Relaxed structures: P-3m1 TiS2(0001) on P-4m2 InGaSb2(112) [zincblende (110)]

11 cells of TiS2(0001) on 2 of InGaSb2(112), with [5-4-10] along [11-1]; the film is strained by +3.9% and −2.2% in the plane and −0.4% along its normal. The learned potential PET-MAD placed the film on the substrate, for up to three pairs of terminations. DFT then relaxed up to 6 Å on each side of the interface, with the rest of the substrate held and the rest of the film rigid, and the same atoms of each slab alone.

The interface (20 Ga, 20 In, 88 S, 40 Sb and 44 Ti atoms), relaxed in r2SCAN+rVV10:
212
Lattice="0 8.9621 0 -12.5714 0 0 0 0 56" pbc="T T F"
Sb -11.076 8.559 6.56
Sb -4.79 8.559 6.56
Sb -11.293 4.318 6.711
Sb -5.007 4.318 6.711
In -9.893 1.993 7.403
In -3.607 1.993 7.403
Ga -9.869 6.405 7.467
Ga -3.583 6.405 7.467
In -12.491 8.692 9.036
In -6.205 8.692 9.036
Ga -12.532 4.2 9.084
Ga -6.246 4.2 9.084
Sb -7.804 6.367 9.089
Sb -1.518 6.367 9.089
Sb -7.814 2.045 9.245
Sb -1.528 2.045 9.245
Sb -11 4.149 11.298
Sb -4.714 4.149 11.298
Ga -9.428 1.987 11.375
Ga -3.143 1.987 11.375
In -9.428 6.468 11.375
In -3.143 6.468 11.375
Sb -11 8.787 11.453
Sb -4.714 8.787 11.453
Sb -7.857 1.944 13.538
Sb -1.571 1.944 13.538
In -6.286 4.263 13.616
In 0 4.263 13.616
Ga -6.286 8.745 13.616
Ga 0 8.745 13.616
Sb -7.857 6.583 13.693
Sb -1.571 6.583 13.693
Sb -11 8.702 15.778
Sb -4.714 8.702 15.778
In -9.428 2.059 15.856
In -3.143 2.059 15.856
Sb -11 4.378 15.933
Sb -4.714 4.378 15.933
Ga -9.428 6.54 15.856
Ga -3.143 6.54 15.856
Sb -7.857 6.498 18.018
Sb -1.571 6.498 18.018
Ga -6.286 4.336 18.096
Ga 0 4.336 18.096
In -6.286 8.817 18.096
In 0 8.817 18.096
Sb -7.857 2.174 18.173
Sb -1.571 2.174 18.173
Ga -9.428 2.132 20.336
Ga -3.143 2.132 20.336
Sb -11 4.294 20.259
Sb -4.714 4.294 20.259
In -9.428 6.613 20.336
In -3.143 6.613 20.336
Sb -11 8.932 20.414
Sb -4.714 8.932 20.414
In -6.326 4.285 22.536
Sb -1.392 6.729 22.485
Sb -7.988 2.042 22.574
Sb -1.563 2.1 22.559
Sb -7.802 6.674 22.589
Ga -12.523 8.946 22.595
Ga -6.331 8.912 22.557
In -12.464 4.357 22.682
Ga -3.057 6.743 24.473
Sb -4.509 4.524 24.671
Sb -4.721 8.787 24.682
Ga -9.311 6.659 24.758
Sb -10.969 8.734 24.787
In -3.122 2.083 24.94
In -9.535 2.193 24.987
Sb -11.028 4.571 25.123
Ga -6.468 4.788 26.335
Sb -2.166 6.456 26.894
Sb -7.55 2.489 26.972
In -0.067 8.293 27.016
In -6.286 8.929 27.044
Sb -1.211 1.96 27.102
Ga -0.408 4.53 27.113
Sb -8.04 6.716 27.066
S -5.214 0.581 29.479
S -1.752 1.513 29.511
S -4.042 3.928 29.513
S -0.486 4.746 29.529
S -11.971 8.013 29.52
S -10.806 2.294 29.566
S -7.502 3.055 29.646
S -9.701 5.535 29.62
S -6.318 6.325 29.637
S -2.911 7.141 29.637
S -8.589 8.787 29.628
Ti -5.572 2.604 30.949
Ti -3.394 0.038 30.992
Ti -12.237 1.032 30.978
Ti -2.196 3.421 30.968
Ti -11.15 4.213 31.049
Ti -7.785 4.955 31.045
Ti -4.424 5.806 31.02
Ti -1.004 6.719 30.997
Ti -10.012 7.391 31.041
Ti -8.929 1.729 31.092
Ti -6.742 8.223 31.067
S -3.604 2.041 32.302
S -0.208 2.89 32.313
S -1.327 8.647 32.254
S -10.502 0.405 32.418
S -7.006 1.211 32.402
S -5.867 4.474 32.424
S -2.437 5.301 32.354
S -11.645 6.15 32.358
S -4.766 7.751 32.425
S -9.334 3.662 32.453
S -8.184 6.913 32.467
S -5.117 0.732 35.296
S -1.689 1.547 35.296
S -10.832 2.362 35.296
S -7.403 3.176 35.296
S -3.974 3.991 35.296
S -0.546 4.806 35.296
S -9.689 5.621 35.296
S -6.26 6.435 35.296
S -2.832 7.25 35.296
S -11.975 8.065 35.296
S -8.546 8.88 35.296
Ti -3.207 0.206 36.691
Ti -12.35 1.021 36.691
Ti -8.922 1.836 36.691
Ti -5.493 2.65 36.691
Ti -2.065 3.465 36.691
Ti -11.207 4.28 36.691
Ti -7.779 5.095 36.691
Ti -4.35 5.909 36.691
Ti -0.922 6.724 36.691
Ti -10.065 7.539 36.691
Ti -6.636 8.354 36.691
S -10.438 0.493 38.087
S -7.01 1.308 38.087
S -3.581 2.123 38.087
S -0.153 2.938 38.087
S -9.295 3.752 38.087
S -5.867 4.567 38.087
S -2.438 5.382 38.087
S -11.581 6.197 38.087
S -8.153 7.011 38.087
S -4.724 7.826 38.087
S -1.296 8.641 38.087
S -5.117 0.732 40.997
S -1.689 1.547 40.997
S -10.832 2.362 40.997
S -7.403 3.176 40.997
S -3.974 3.991 40.997
S -0.546 4.806 40.997
S -9.689 5.621 40.997
S -6.26 6.435 40.997
S -2.832 7.25 40.997
S -11.975 8.065 40.997
S -8.546 8.88 40.997
Ti -3.207 0.206 42.392
Ti -12.35 1.021 42.392
Ti -8.922 1.836 42.392
Ti -5.493 2.65 42.392
Ti -2.065 3.465 42.392
Ti -11.207 4.28 42.392
Ti -7.779 5.095 42.392
Ti -4.35 5.909 42.392
Ti -0.922 6.724 42.392
Ti -10.065 7.539 42.392
Ti -6.636 8.354 42.392
S -10.438 0.493 43.788
S -7.01 1.308 43.788
S -3.581 2.123 43.788
S -0.153 2.938 43.788
S -9.295 3.752 43.788
S -5.867 4.567 43.788
S -2.438 5.382 43.788
S -11.581 6.197 43.788
S -8.153 7.011 43.788
S -4.724 7.826 43.788
S -1.296 8.641 43.788
S -5.096 0.81 46.691
S -1.668 1.625 46.691
S -10.811 2.439 46.691
S -7.382 3.254 46.691
S -3.954 4.069 46.691
S -0.525 4.884 46.691
S -9.668 5.698 46.691
S -6.239 6.513 46.691
S -2.811 7.328 46.691
S -11.954 8.143 46.691
S -8.525 8.957 46.691
Ti -3.184 0.295 48.083
Ti -12.327 1.11 48.083
Ti -8.898 1.925 48.083
Ti -5.47 2.739 48.083
Ti -2.041 3.554 48.083
Ti -11.184 4.369 48.083
Ti -7.755 5.183 48.083
Ti -4.327 5.998 48.083
Ti -0.898 6.813 48.083
Ti -10.041 7.628 48.083
Ti -6.613 8.442 48.083
S -10.416 0.577 49.482
S -6.987 1.392 49.482
S -3.559 2.207 49.482
S -0.13 3.022 49.482
S -9.273 3.836 49.482
S -5.845 4.651 49.482
S -2.416 5.466 49.482
S -11.559 6.28 49.482
S -8.13 7.095 49.482
S -4.702 7.91 49.482
S -1.273 8.725 49.482

The strained slab of P-3m1 TiS2(0001) alone (88 S and 44 Ti atoms), relaxed in r2SCAN+rVV10:
132
Lattice="0 8.9621 0 -12.5714 0 0 0 0 33.6" pbc="T T F"
S -5.135 0.66 6.859
S -1.706 1.476 6.859
S -10.849 2.291 6.861
S -7.42 3.106 6.86
S -3.991 3.921 6.861
S -0.563 4.735 6.862
S -9.707 5.549 6.861
S -6.278 6.364 6.861
S -2.85 7.176 6.861
S -11.992 7.992 6.861
S -8.563 8.809 6.861
Ti -3.213 0.132 8.255
Ti -12.356 0.946 8.259
Ti -8.927 1.764 8.26
Ti -5.497 2.578 8.256
Ti -2.073 3.39 8.259
Ti -11.215 4.206 8.261
Ti -7.786 5.022 8.258
Ti -4.361 5.838 8.265
Ti -0.931 6.648 8.261
Ti -10.073 7.465 8.26
Ti -6.646 8.281 8.258
S -4.74 7.76 9.649
S -10.454 0.428 9.651
S -7.025 1.242 9.65
S -3.597 2.058 9.65
S -0.169 2.872 9.651
S -9.31 3.687 9.653
S -5.883 4.5 9.652
S -2.454 5.315 9.652
S -11.597 6.131 9.652
S -8.168 6.946 9.651
S -1.313 8.575 9.651
S -5.109 0.746 12.555
S -1.681 1.561 12.555
S -10.824 2.375 12.555
S -7.395 3.19 12.555
S -3.966 4.005 12.555
S -0.538 4.82 12.555
S -9.681 5.634 12.555
S -6.252 6.449 12.555
S -2.824 7.264 12.555
S -11.966 8.079 12.555
S -8.538 8.893 12.555
Ti -3.199 0.22 13.95
Ti -12.342 1.035 13.95
Ti -8.914 1.849 13.95
Ti -5.485 2.664 13.95
Ti -2.057 3.479 13.95
Ti -11.199 4.294 13.95
Ti -7.771 5.108 13.95
Ti -4.342 5.923 13.95
Ti -0.914 6.738 13.95
Ti -10.057 7.552 13.95
Ti -6.628 8.367 13.95
S -10.43 0.507 15.345
S -7.002 1.322 15.345
S -3.573 2.137 15.345
S -0.145 2.951 15.345
S -9.287 3.766 15.345
S -5.859 4.581 15.345
S -2.43 5.396 15.345
S -11.573 6.21 15.345
S -8.145 7.025 15.345
S -4.716 7.84 15.345
S -1.288 8.655 15.345
S -5.109 0.746 18.256
S -1.681 1.561 18.256
S -10.824 2.375 18.256
S -7.395 3.19 18.256
S -3.966 4.005 18.256
S -0.538 4.82 18.256
S -9.681 5.634 18.256
S -6.252 6.449 18.256
S -2.824 7.264 18.256
S -11.966 8.079 18.256
S -8.538 8.893 18.256
Ti -3.199 0.22 19.651
Ti -12.342 1.035 19.651
Ti -8.914 1.849 19.651
Ti -5.485 2.664 19.651
Ti -2.057 3.479 19.651
Ti -11.199 4.294 19.651
Ti -7.771 5.108 19.651
Ti -4.342 5.923 19.651
Ti -0.914 6.738 19.651
Ti -10.057 7.552 19.651
Ti -6.628 8.367 19.651
S -10.43 0.507 21.047
S -7.002 1.322 21.047
S -3.573 2.137 21.047
S -0.145 2.951 21.047
S -9.287 3.766 21.047
S -5.859 4.581 21.047
S -2.43 5.396 21.047
S -11.573 6.21 21.047
S -8.145 7.025 21.047
S -4.716 7.84 21.047
S -1.288 8.655 21.047
S -8.517 0.009 23.95
S -5.088 0.824 23.95
S -1.66 1.638 23.95
S -10.803 2.453 23.95
S -7.374 3.268 23.95
S -3.946 4.083 23.95
S -0.517 4.897 23.95
S -9.66 5.712 23.95
S -6.231 6.527 23.95
S -2.803 7.342 23.95
S -11.946 8.156 23.95
Ti -3.176 0.309 25.342
Ti -12.319 1.123 25.342
Ti -8.89 1.938 25.342
Ti -5.462 2.753 25.342
Ti -2.033 3.568 25.342
Ti -11.176 4.382 25.342
Ti -7.747 5.197 25.342
Ti -4.319 6.012 25.342
Ti -0.89 6.827 25.342
Ti -10.033 7.641 25.342
Ti -6.605 8.456 25.342
S -10.408 0.591 26.741
S -6.979 1.406 26.741
S -3.551 2.22 26.741
S -0.122 3.035 26.741
S -9.265 3.85 26.741
S -5.837 4.665 26.741
S -2.408 5.479 26.741
S -11.551 6.294 26.741
S -8.122 7.109 26.741
S -4.694 7.924 26.741
S -1.265 8.738 26.741
